Relaxed structures: P63/mmc NbSe2(0001) on P6/mmm NbB2(10-11)

5 cells of NbSe2(0001) on 4 of NbB2(10-11), with [1-100] along [1-210]; the film is strained by +3.2% and −1.5% in the plane and −0.5% along its normal. The learned potential PET-MAD placed the film on the substrate, for up to three pairs of terminations. DFT then relaxed up to 6 Å on each side of the interface, with the rest of the substrate held and the rest of the film rigid, and the same atoms of each slab alone.

The interface (48 B, 34 Nb and 20 Se atoms), relaxed in r2SCAN+rVV10:
102
Lattice="6.1965 0 0 -3.0982 8.5368 0 0 0 35.84" pbc="T T F"
B 0.002 1.913 6.516
B 3.1 1.913 6.516
B -1.548 6.182 6.516
B 1.551 6.182 6.516
Nb 1.551 0.122 6.906
Nb 4.649 0.122 6.906
B 1.55 2.544 6.923
B 4.648 2.544 6.923
Nb 0.002 4.39 6.906
Nb 3.1 4.39 6.906
B 0.001 6.812 6.923
B 3.099 6.812 6.923
B 1.55 3.641 8.545
B 4.648 3.641 8.545
B 0.001 7.91 8.545
B 3.099 7.91 8.545
Nb 0.001 1.806 8.909
Nb 3.1 1.806 8.909
Nb -1.548 6.074 8.909
Nb 1.55 6.074 8.909
B 0 4.215 9.238
B 3.098 4.215 9.238
B -1.549 8.483 9.238
B 1.549 8.483 9.238
B 1.549 1.079 10.635
B 4.647 1.079 10.635
B 0 5.347 10.635
B 3.098 5.347 10.635
Nb 1.55 3.492 10.983
Nb 4.648 3.492 10.983
Nb 0.001 7.761 10.983
Nb 3.099 7.761 10.983
B 0 1.624 11.333
B 3.098 1.624 11.333
B -1.549 5.892 11.333
B 1.549 5.892 11.333
B 0 2.748 12.725
B 3.098 2.748 12.725
B -1.549 7.016 12.725
B 1.549 7.016 12.725
Nb 1.553 0.904 13.061
Nb 4.65 0.902 13.066
Nb 0.001 5.167 13.051
Nb 3.098 5.173 13.063
B 1.548 3.315 13.418
B 4.649 3.316 13.421
B 0.002 7.587 13.417
B 3.102 7.593 13.42
B 0 0.201 14.822
B 3.096 0.204 14.831
B -1.541 4.471 14.809
B 1.558 4.465 14.813
Nb 0.006 2.619 15.146
Nb 3.103 2.617 15.129
Nb -1.548 6.897 15.122
Nb 1.543 6.894 15.12
B 4.647 0.77 15.545
B 0.01 5.033 15.52
B 3.108 5.043 15.522
B 1.534 0.776 15.551
B 0.016 6.169 17.042
B 1.516 1.913 17.109
B 4.637 1.89 17.057
Nb -1.539 4.331 17.149
B 3.112 6.157 17.071
Nb 6.169 0.007 17.212
Nb 3.064 0.073 17.196
Nb 1.595 4.331 17.187
B 3.093 2.497 17.456
B 1.548 6.752 17.474
B -1.531 6.731 17.554
B -0.042 2.451 17.729
Se 2.613 0.829 19.907
Se -0.479 2.608 19.916
Se 2.394 4.381 19.874
Se 2.623 7.86 19.939
Se -0.659 6.092 19.98
Nb 1.557 2.587 21.537
Nb 4.537 4.327 21.523
Nb 4.586 0.949 21.586
Nb 1.444 6.13 21.554
Nb -1.591 7.786 21.662
Se 2.505 4.375 23.142
Se -0.523 2.673 23.157
Se -0.583 6.005 23.219
Se 2.522 7.776 23.227
Se 2.572 0.953 23.255
Se 0.519 0.952 26.191
Se 3.618 2.66 26.191
Se 0.519 4.367 26.191
Se 3.618 6.074 26.191
Se 0.519 7.782 26.191
Nb 4.672 0.954 27.823
Nb 1.574 2.661 27.823
Nb -1.524 4.369 27.823
Nb 1.574 6.076 27.823
Nb -1.524 7.784 27.823
Se 0.52 0.952 29.479
Se 3.619 2.66 29.479
Se 0.52 4.367 29.479
Se 3.619 6.074 29.479
Se 0.52 7.782 29.479

The strained slab of P63/mmc NbSe2(0001) alone (10 Nb and 20 Se atoms), relaxed in r2SCAN+rVV10:
30
Lattice="6.1965 0 0 -3.0982 8.5368 0 0 0 23.04" pbc="T T F"
Se 2.506 0.946 6.721
Se -0.594 2.656 6.721
Se 2.507 4.36 6.716
Se -0.586 6.071 6.719
Se 2.506 7.777 6.716
Nb 4.554 0.941 8.381
Nb 1.452 2.651 8.381
Nb 4.549 4.367 8.38
Nb 1.462 6.065 8.381
Nb -1.65 7.767 8.38
Se 2.504 0.942 10.022
Se -0.596 2.653 10.022
Se 2.505 4.356 10.026
Se -0.589 6.067 10.024
Se 2.504 7.774 10.027
Se 0.405 0.938 12.998
Se 3.503 2.646 12.998
Se 0.405 4.353 12.998
Se 3.504 6.061 12.998
Se 0.405 7.768 12.998
Nb 4.558 0.94 14.63
Nb 1.46 2.647 14.63
Nb 4.558 4.355 14.63
Nb 1.46 6.062 14.63
Nb -1.638 7.77 14.63
Se 0.406 0.939 16.286
Se 3.505 2.646 16.286
Se 0.406 4.353 16.286
Se 3.505 6.061 16.286
Se 0.406 7.768 16.286
